Relaxed point defects in CsK7Si8 (P23)

Each is one defect in a periodic cell, named by the atoms that it adds and removes. Nearby atoms may have rearranged, and its site needn't be the most stable one. Unless it was free, the lattice is the bulk crystal's, which may come from another functional.

Si in place of one Cs atom (Cs3K28Si33, charge -2, atomic moments summing to 0.4 μB), relaxed in r2SCAN+rVV10:
64
Lattice="12.6582 0 0 0 12.6582 0 0 0 12.6582" pbc="T T T"
Si 0.867 0.805 0.677
K 8.394 10.821 0.733
Si 11.815 11.75 0.698
Si 3.995 5.541 0.803
Si 2.254 7.165 0.91
Si 8.612 7.167 0.894
Si 10.355 5.517 1.023
K 4.168 2.037 1.207
K 11.847 8.312 1.772
K 1.013 4.255 1.968
K 2.091 10.46 1.993
K 10.561 2.148 2.056
K 5.528 8.156 2.137
Si 7.148 0.91 2.252
Si 5.578 11.715 2.279
K 6.775 4.525 2.456
Si 7.378 11.818 3.881
Si 5.547 0.715 4.026
K 1.847 0.7 4.051
Cs 8.659 8.537 4.201
K 10.963 11.832 4.162
K 10.331 5.499 4.49
K 2.421 6.889 4.489
Si 2.608 3.652 5.133
Si 0.346 4.248 5.253
Si 12.08 8.522 5.282
Si 1.041 10.288 5.443
K 4.593 10.603 5.447
K 8.153 2.03 5.494
Si 11.601 2.295 5.5
Si 5.639 7.278 5.628
Si 7.219 5.491 5.695
Si 1.096 2.421 6.689
K 4.851 2.357 6.917
Si 11.771 10.256 6.937
K 8.093 10.66 7.104
Si 0.888 8.632 7.17
Si 7.396 7.298 7.289
Si 11.93 3.888 7.366
Si 5.589 5.696 7.41
K 2.168 5.486 7.948
K 10.746 7.086 7.997
K 1.804 11.926 8.182
K 11.009 0.763 8.301
Cs 4.204 8.68 8.582
Si 5.364 12.079 8.552
Si 7.329 0.791 8.653
Cs 8.591 4.159 8.674
Si 5.614 1.031 10.32
Si 7.009 11.689 10.266
K 2.199 2.139 10.417
K 10.472 10.488 10.395
K 5.475 4.567 10.687
K 7.149 8.005 10.657
K 0.774 8.38 10.806
K 11.904 4.256 11.019
Si 0.811 11.788 11.592
Si 11.767 0.833 11.685
Si 2.355 5.623 11.696
Si 10.214 6.982 11.747
K 4.226 11.072 11.85
K 8.392 1.719 11.864
Si 3.988 7.384 11.916
Si 8.558 5.26 12.111

Si in place of one K atom (Cs4K27Si33, charge +1), relaxed in r2SCAN+rVV10:
64
Lattice="12.6582 0 0 0 12.6582 0 0 0 12.6582" pbc="T T T"
K 8.395 10.703 0.605
Si 3.927 5.432 0.694
Si 8.614 7.231 0.698
Si 11.589 11.77 0.762
Si 10.311 5.544 0.881
Si 2.276 7.158 0.94
Si 0.672 0.728 1.034
Si 4.836 1.017 1.694
K 0.787 4.293 1.69
K 11.788 8.378 1.657
K 7.016 4.54 1.919
K 10.574 2.242 2.063
K 5.481 7.955 2.071
K 1.963 10.464 2.123
Si 7.123 0.871 2.326
Si 5.613 11.545 2.41
Si 5.329 0.724 4.043
Cs 4.009 4.108 4.023
Cs 8.531 8.544 4.062
Si 7.227 11.975 4.094
K 1.74 0.875 4.224
K 11.035 11.88 4.197
K 10.533 5.568 4.455
K 1.996 7.167 4.524
Si 0.65 4.073 5.251
Si 11.913 8.753 5.348
Si 11.632 2.361 5.431
Si 7.107 5.472 5.357
Si 5.415 7.174 5.418
K 8.193 2.228 5.565
Si 0.995 10.41 5.613
K 4.419 10.474 5.635
Si 0.881 2.384 6.939
Si 11.814 4.043 7.135
Si 5.44 5.46 7.098
Si 7.148 7.147 7.086
Si 11.732 10.405 7.089
Si 0.742 8.672 7.243
K 8.208 10.464 7.214
K 4.437 2.14 7.299
K 10.599 7.147 8.017
K 1.991 5.446 8.057
K 10.931 0.879 8.334
Si 7.33 0.688 8.527
Cs 8.49 4.155 8.536
K 1.708 12.069 8.505
Cs 4.074 8.475 8.56
Si 5.413 11.88 8.588
Si 5.675 0.959 10.243
Si 7.126 11.672 10.256
K 10.573 10.577 10.416
K 7.124 8.077 10.521
K 5.451 4.598 10.586
K 11.948 4.234 10.775
K 0.751 8.472 10.847
Si 2.282 5.726 11.633
Si 10.278 7.036 11.615
K 8.487 1.757 11.738
K 2.785 2.183 11.72
Si 11.857 0.901 11.786
K 4.217 10.995 11.807
Si 8.593 5.349 11.866
Si 3.999 7.372 11.929
Si 0.808 11.789 11.887

Si in place of one K atom (Cs4K27Si33, charge -1), relaxed in r2SCAN+rVV10:
64
Lattice="12.6582 0 0 0 12.6582 0 0 0 12.6582" pbc="T T T"
Si 3.927 5.502 0.711
Si 8.625 7.279 0.654
K 8.198 10.948 0.707
Si 11.533 11.764 0.765
Si 10.323 5.593 0.87
Si 2.231 7.192 0.898
Si 0.599 0.751 0.988
Si 5.352 0.85 1.441
K 11.758 8.428 1.647
K 0.794 4.328 1.714
K 7.072 4.565 1.971
K 10.587 2.286 2.102
K 5.443 8.028 2.089
K 1.935 10.476 2.116
Si 5.29 11.392 2.527
Si 7.392 1.237 2.561
Si 7.296 11.853 3.808
Si 5.417 0.712 3.941
Cs 4.136 4.026 3.985
Cs 8.516 8.505 4.048
K 1.869 0.83 4.159
K 10.93 11.882 4.19
K 10.542 5.526 4.478
K 2.057 7.19 4.515
Si 0.711 4.062 5.253
Si 11.909 8.735 5.346
Si 11.704 2.335 5.446
Si 7.161 5.46 5.456
Si 5.444 7.143 5.461
K 8.192 2.079 5.555
Si 0.965 10.417 5.637
K 4.501 10.531 5.57
Si 0.961 2.361 6.927
Si 11.705 10.357 7.117
K 8.145 10.525 7.078
K 4.515 2.087 7.191
Si 11.89 4.018 7.152
Si 5.464 5.45 7.16
Si 7.148 7.165 7.153
Si 0.737 8.643 7.235
K 10.59 7.131 8.019
K 2.06 5.423 8.085
K 10.971 0.849 8.358
Si 7.354 0.662 8.535
Cs 8.53 4.093 8.541
Cs 4.078 8.534 8.541
K 1.75 12.075 8.516
Si 5.413 11.893 8.557
Si 5.664 0.977 10.2
Si 7.08 11.664 10.259
K 7.106 8.109 10.537
K 10.445 10.563 10.478
K 5.452 4.613 10.607
K 11.967 4.175 10.823
K 0.737 8.487 10.807
Si 2.285 5.71 11.634
Si 10.297 7.043 11.583
Si 11.717 0.882 11.79
K 8.327 1.765 11.893
Si 8.611 5.362 11.862
Si 3.958 7.417 11.91
K 4.192 11.085 11.89
Si 0.73 11.815 11.851
K 2.987 2.171 11.98

Si in place of one K atom (Cs4K27Si33, charge -3), relaxed in r2SCAN+rVV10:
64
Lattice="12.6582 0 0 0 12.6582 0 0 0 12.6582" pbc="T T T"
K 8.623 10.535 0.433
Si 3.849 5.483 0.694
K 4.445 1.68 0.804
Si 2.225 7.269 0.811
Si 11.916 12.088 0.782
Si 1.062 1.057 0.963
Si 8.213 6.884 1.148
Si 10.189 5.467 1.157
K 11.742 8.5 1.319
K 0.746 4.384 1.59
K 2.075 10.63 2.04
K 10.649 2.225 2.217
K 5.357 8.058 2.18
Si 7.364 0.732 2.367
K 7.077 4.187 2.352
Si 5.781 11.568 2.377
Si 5.508 0.766 3.922
Cs 4.014 4.088 4.098
K 10.867 11.942 4.13
K 1.792 0.933 4.243
Cs 8.499 8.554 4.184
Si 7.297 11.867 4.219
K 2.043 7.181 4.304
K 10.507 5.565 4.543
Si 12.043 8.805 5.078
Si 0.658 4.101 5.236
Si 1.085 10.491 5.27
Si 5.377 7.058 5.495
K 4.553 10.59 5.507
Si 7.102 5.387 5.553
K 8.271 1.964 5.696
Si 11.738 2.308 5.673
Si 11.866 10.46 6.804
Si 1.072 2.53 7.01
Si 0.91 8.799 6.955
K 4.642 2.137 7.103
Si 11.943 4.115 7.213
Si 7.11 7.175 7.154
Si 5.442 5.46 7.284
K 8.272 10.513 7.514
K 10.687 7.326 7.72
K 2.039 5.67 7.926
K 1.651 12.114 8.231
Cs 4.137 8.588 8.539
Si 5.319 11.989 8.63
Si 7.229 0.797 8.72
Cs 8.656 4.212 8.69
K 10.688 11.76 9.861
Si 5.425 1.077 10.284
Si 6.897 11.81 10.427
K 2.12 2.429 10.474
K 5.451 4.569 10.647
K 7.154 8.092 10.572
K 0.944 8.819 10.622
Si 10.435 8.635 10.663
K 11.74 4.767 10.845
Si 2.278 5.823 11.54
Si 0.975 12.154 11.781
Si 12.04 1.31 11.933
K 8.472 1.667 11.899
Si 4.049 7.387 11.915
K 4.219 10.943 11.894
Si 9.731 6.983 12.012
Si 8.382 5.063 12.206

Si in place of one K atom (Cs4K27Si33, charge -2, atomic moments summing to 0.3 μB), loosely relaxed in r2SCAN+rVV10:
64
Lattice="12.6582 0 0 0 12.6582 0 0 0 12.6582" pbc="T T T"
Si 3.914 5.507 0.706
Si 8.639 7.258 0.665
K 8.157 10.981 0.74
Si 11.533 11.755 0.748
Si 10.331 5.561 0.864
Si 2.219 7.198 0.887
Si 0.597 0.743 0.983
Si 5.301 0.878 1.475
K 11.751 8.428 1.649
K 0.804 4.314 1.711
K 7.064 4.539 1.969
K 10.575 2.277 2.093
K 5.441 8.034 2.082
K 1.974 10.484 2.107
Si 5.297 11.353 2.498
Si 7.399 1.264 2.559
Si 7.291 11.856 3.83
Si 5.433 0.732 3.927
Cs 4.153 3.995 3.969
Cs 8.49 8.528 4.04
K 1.921 0.819 4.135
K 10.899 11.883 4.181
K 10.508 5.514 4.464
K 2.069 7.206 4.508
Si 0.704 4.076 5.248
Si 11.699 2.345 5.433
Si 11.909 8.743 5.352
K 8.145 2.053 5.546
Si 7.163 5.463 5.465
Si 5.442 7.145 5.471
Si 0.967 10.425 5.642
K 4.551 10.574 5.557
Si 0.957 2.363 6.908
Si 11.887 4.021 7.148
Si 11.702 10.36 7.127
K 8.137 10.541 7.078
K 4.526 2.081 7.189
Si 5.467 5.448 7.166
Si 7.145 7.17 7.165
Si 0.738 8.648 7.239
K 10.581 7.141 8.02
K 2.064 5.415 8.093
K 10.954 0.848 8.343
Si 7.349 0.674 8.536
Cs 8.523 4.087 8.529
Cs 4.088 8.552 8.531
K 1.763 12.087 8.521
Si 5.42 11.9 8.557
Si 5.669 0.967 10.216
Si 7.103 11.647 10.24
K 10.44 10.559 10.486
K 5.447 4.609 10.614
K 7.109 8.123 10.571
K 11.969 4.168 10.812
K 0.74 8.489 10.804
Si 2.27 5.699 11.633
Si 10.307 7.033 11.589
Si 11.726 0.874 11.777
Si 0.743 11.809 11.85
K 8.302 1.737 11.924
Si 8.616 5.353 11.858
Si 3.941 7.413 11.897
K 4.24 11.104 11.936
K 3.011 2.164 12.015
